Relaxed structures from a DFT study of CCHCHCHCHC adsorbed on Mo(110)

They can include metastable forms and reference structures, such as a clean host or a free molecule. Learned potentials proposed many of the starting structures, and made any amorphous part.

A slab (C6H4Mo64), relaxed in rev-vdW-DF2 with the first 32 atoms held:
74
Lattice="10.9074 0 0 -3.6358 10.2836 0 0 0 22.5" pbc="T T F"
Mo 0 0 6
Mo 2.727 0 6
Mo 5.454 0 6
Mo 8.181 0 6
Mo -0.909 2.571 6
Mo 1.818 2.571 6
Mo 4.545 2.571 6
Mo 7.272 2.571 6
Mo -1.818 5.142 6
Mo 0.909 5.142 6
Mo 3.636 5.142 6
Mo 6.363 5.142 6
Mo -2.727 7.713 6
Mo 0 7.713 6
Mo 2.727 7.713 6
Mo 5.454 7.713 6
Mo 0.909 1.285 8.226
Mo 3.636 1.285 8.226
Mo 6.363 1.285 8.226
Mo 9.089 1.285 8.226
Mo 0 3.856 8.226
Mo 2.727 3.856 8.226
Mo 5.454 3.856 8.226
Mo 8.181 3.856 8.226
Mo -0.909 6.427 8.226
Mo 1.818 6.427 8.226
Mo 4.545 6.427 8.226
Mo 7.272 6.427 8.226
Mo -1.818 8.998 8.226
Mo 0.909 8.998 8.226
Mo 3.636 8.998 8.226
Mo 6.363 8.998 8.226
Mo 3.664 5.149 10.437
Mo -1.803 5.158 10.429
Mo 1.802 10.265 10.43
Mo 4.519 10.262 10.447
Mo 7.256 10.265 10.44
Mo 2.713 0.014 10.482
Mo -0.901 2.558 10.475
Mo 1.82 2.578 10.469
Mo 4.55 2.576 10.502
Mo 7.276 2.562 10.473
Mo 0.93 5.148 10.472
Mo 6.371 5.143 10.474
Mo -2.727 7.714 10.453
Mo -0.001 7.721 10.46
Mo 2.727 7.707 10.471
Mo 5.461 7.711 10.461
Mo 3.712 1.237 12.613
Mo -0.008 3.94 12.6
Mo 8.2 3.942 12.617
Mo 1.825 6.435 12.586
Mo 4.543 6.398 12.611
Mo 7.266 6.446 12.608
Mo -0.913 6.476 12.588
Mo -1.803 8.979 12.622
Mo 0.924 9.029 12.6
Mo 3.663 8.974 12.582
Mo 6.381 8.956 12.593
Mo 0.907 1.22 12.72
Mo 6.403 1.304 12.651
Mo 9.154 1.262 12.675
Mo 2.704 3.804 12.725
Mo 5.409 3.887 12.736
C 6.802 2.931 13.945
C 1.318 2.959 14.003
C 9.162 2.49 14.513
C 7.744 2.038 14.586
H 9.342 3.572 14.736
C 10.281 1.581 14.824
C 0.771 1.976 14.875
H 10.024 0.705 15.431
H 7.454 1.337 15.384
H 1.397 1.462 15.616

A slab (C6H4Mo64), relaxed in rev-vdW-DF2 with the first 32 atoms held:
74
Lattice="10.9074 0 0 -3.6358 10.2836 0 0 0 22.5" pbc="T T F"
Mo 0 0 6
Mo 2.727 0 6
Mo 5.454 0 6
Mo 8.181 0 6
Mo -0.909 2.571 6
Mo 1.818 2.571 6
Mo 4.545 2.571 6
Mo 7.272 2.571 6
Mo -1.818 5.142 6
Mo 0.909 5.142 6
Mo 3.636 5.142 6
Mo 6.363 5.142 6
Mo -2.727 7.713 6
Mo 0 7.713 6
Mo 2.727 7.713 6
Mo 5.454 7.713 6
Mo 0.909 1.285 8.226
Mo 3.636 1.285 8.226
Mo 6.363 1.285 8.226
Mo 9.089 1.285 8.226
Mo 0 3.856 8.226
Mo 2.727 3.856 8.226
Mo 5.454 3.856 8.226
Mo 8.181 3.856 8.226
Mo -0.909 6.427 8.226
Mo 1.818 6.427 8.226
Mo 4.545 6.427 8.226
Mo 7.272 6.427 8.226
Mo -1.818 8.998 8.226
Mo 0.909 8.998 8.226
Mo 3.636 8.998 8.226
Mo 6.363 8.998 8.226
Mo 2.755 0.043 10.419
Mo 6.362 5.101 10.433
Mo -2.717 7.727 10.43
Mo 1.822 10.254 10.43
Mo 7.266 2.545 10.459
Mo 1.811 2.582 10.457
Mo 4.545 2.559 10.471
Mo 9.988 2.575 10.47
Mo 3.626 5.144 10.459
Mo -1.82 5.175 10.456
Mo 0.893 5.157 10.467
Mo -0.007 7.717 10.489
Mo 2.731 7.71 10.457
Mo 5.478 7.693 10.484
Mo -3.622 10.279 10.471
Mo 4.549 10.272 10.487
Mo 9.194 1.194 12.628
Mo 0.9 1.303 12.619
Mo 3.633 1.282 12.578
Mo 5.373 3.846 12.623
Mo 0.013 3.869 12.603
Mo 2.68 3.859 12.607
Mo 1.798 6.434 12.61
Mo 4.484 6.401 12.603
Mo 0.956 9.02 12.599
Mo 3.648 9.013 12.608
Mo -1.75 9.1 12.624
Mo 6.401 1.31 12.701
Mo 8.24 3.812 12.671
Mo 7.187 6.26 12.686
Mo -0.959 6.489 12.663
Mo 6.389 8.944 12.663
C -2.625 7.729 13.866
C 6.743 2.874 13.995
C 7.183 7.385 14.699
C 7.67 3.548 14.845
C 7.861 4.985 14.828
C 6.82 6.006 14.905
H 6.501 8.162 15.106
H 8.835 5.322 15.213
H 5.861 5.759 15.372
H 8.37 2.977 15.47

A slab (C6H4Mo64), relaxed in rev-vdW-DF2 with the first 32 atoms held:
74
Lattice="10.9074 0 0 -3.6358 10.2836 0 0 0 22.5" pbc="T T F"
Mo 0 0 6
Mo 2.727 0 6
Mo 5.454 0 6
Mo 8.181 0 6
Mo -0.909 2.571 6
Mo 1.818 2.571 6
Mo 4.545 2.571 6
Mo 7.272 2.571 6
Mo -1.818 5.142 6
Mo 0.909 5.142 6
Mo 3.636 5.142 6
Mo 6.363 5.142 6
Mo -2.727 7.713 6
Mo 0 7.713 6
Mo 2.727 7.713 6
Mo 5.454 7.713 6
Mo 0.909 1.285 8.226
Mo 3.636 1.285 8.226
Mo 6.363 1.285 8.226
Mo 9.089 1.285 8.226
Mo 0 3.856 8.226
Mo 2.727 3.856 8.226
Mo 5.454 3.856 8.226
Mo 8.181 3.856 8.226
Mo -0.909 6.427 8.226
Mo 1.818 6.427 8.226
Mo 4.545 6.427 8.226
Mo 7.272 6.427 8.226
Mo -1.818 8.998 8.226
Mo 0.909 8.998 8.226
Mo 3.636 8.998 8.226
Mo 6.363 8.998 8.226
Mo 9.094 5.11 10.429
Mo 6.389 5.182 10.419
Mo -0.921 10.241 10.423
Mo 5.449 0.027 10.457
Mo 8.154 0.021 10.481
Mo 10.892 0 10.454
Mo -0.907 2.569 10.458
Mo 1.835 2.555 10.479
Mo 4.556 2.571 10.452
Mo 7.27 2.588 10.469
Mo 0.919 5.128 10.498
Mo 3.647 5.133 10.474
Mo -0.004 7.68 10.452
Mo 2.725 7.717 10.466
Mo 5.445 7.727 10.454
Mo 8.181 7.698 10.467
Mo 0.854 1.265 12.611
Mo 9.08 1.288 12.609
Mo 0.036 3.868 12.611
Mo 8.228 3.872 12.591
Mo 5.55 3.995 12.585
Mo 1.931 6.338 12.631
Mo 7.288 6.434 12.572
Mo 4.527 6.474 12.624
Mo -1.878 8.976 12.616
Mo 0.979 8.962 12.631
Mo 3.678 8.987 12.621
Mo 6.325 9.012 12.612
Mo 3.468 1.125 12.66
Mo 6.281 1.319 12.738
Mo 2.829 3.78 12.695
Mo -0.868 6.45 12.709
C 4.555 2.564 13.77
C -0.442 8 13.991
H 3.266 0.449 14.592
C 0.632 10.165 14.566
C 5.388 2.054 14.84
C 0.471 8.736 14.805
C 5.398 0.664 15.067
H 6.034 2.703 15.441
H 1.138 8.243 15.525
H 6.096 0.22 15.783

A slab (C6H4Mo64), relaxed in rev-vdW-DF2 with the first 32 atoms held:
74
Lattice="10.9074 0 0 -3.6358 10.2836 0 0 0 22.5" pbc="T T F"
Mo 0 0 6
Mo 2.727 0 6
Mo 5.454 0 6
Mo 8.181 0 6
Mo -0.909 2.571 6
Mo 1.818 2.571 6
Mo 4.545 2.571 6
Mo 7.272 2.571 6
Mo -1.818 5.142 6
Mo 0.909 5.142 6
Mo 3.636 5.142 6
Mo 6.363 5.142 6
Mo -2.727 7.713 6
Mo 0 7.713 6
Mo 2.727 7.713 6
Mo 5.454 7.713 6
Mo 0.909 1.285 8.226
Mo 3.636 1.285 8.226
Mo 6.363 1.285 8.226
Mo 9.089 1.285 8.226
Mo 0 3.856 8.226
Mo 2.727 3.856 8.226
Mo 5.454 3.856 8.226
Mo 8.181 3.856 8.226
Mo -0.909 6.427 8.226
Mo 1.818 6.427 8.226
Mo 4.545 6.427 8.226
Mo 7.272 6.427 8.226
Mo -1.818 8.998 8.226
Mo 0.909 8.998 8.226
Mo 3.636 8.998 8.226
Mo 6.363 8.998 8.226
Mo 4.535 2.538 10.439
Mo -0.908 2.596 10.437
Mo 2.701 7.685 10.41
Mo -2.731 7.753 10.442
Mo -0.003 0.027 10.467
Mo 1.821 2.573 10.469
Mo 7.267 2.568 10.497
Mo 0.903 5.139 10.463
Mo 3.641 5.12 10.483
Mo 6.356 5.132 10.462
Mo 9.077 5.153 10.466
Mo -0.008 7.71 10.457
Mo 5.448 7.715 10.469
Mo -0.907 10.282 10.464
Mo 1.821 10.273 10.472
Mo 4.557 10.279 10.465
Mo 0.897 1.3 12.585
Mo 3.662 1.315 12.602
Mo 6.34 1.307 12.643
Mo -0.031 3.854 12.596
Mo 2.756 3.869 12.614
Mo -0.906 6.424 12.603
Mo 1.804 6.443 12.595
Mo 7.284 6.421 12.63
Mo 4.467 6.521 12.627
Mo -1.775 9.001 12.592
Mo 0.888 9.002 12.61
Mo 3.587 8.966 12.627
Mo 9.093 1.307 12.651
Mo 8.22 3.813 12.681
Mo 5.48 3.88 12.707
Mo 6.443 9.032 12.738
C 6.716 4.835 14.005
C 4.769 9.941 13.953
H 4.963 6.94 14.638
C 6.078 7.159 14.557
C 6.947 6.004 14.793
C 5.786 9.713 14.922
C 6.486 8.479 15.043
H 9.845 0.27 15.489
H 7.776 6.089 15.505
H 7.397 8.492 15.65
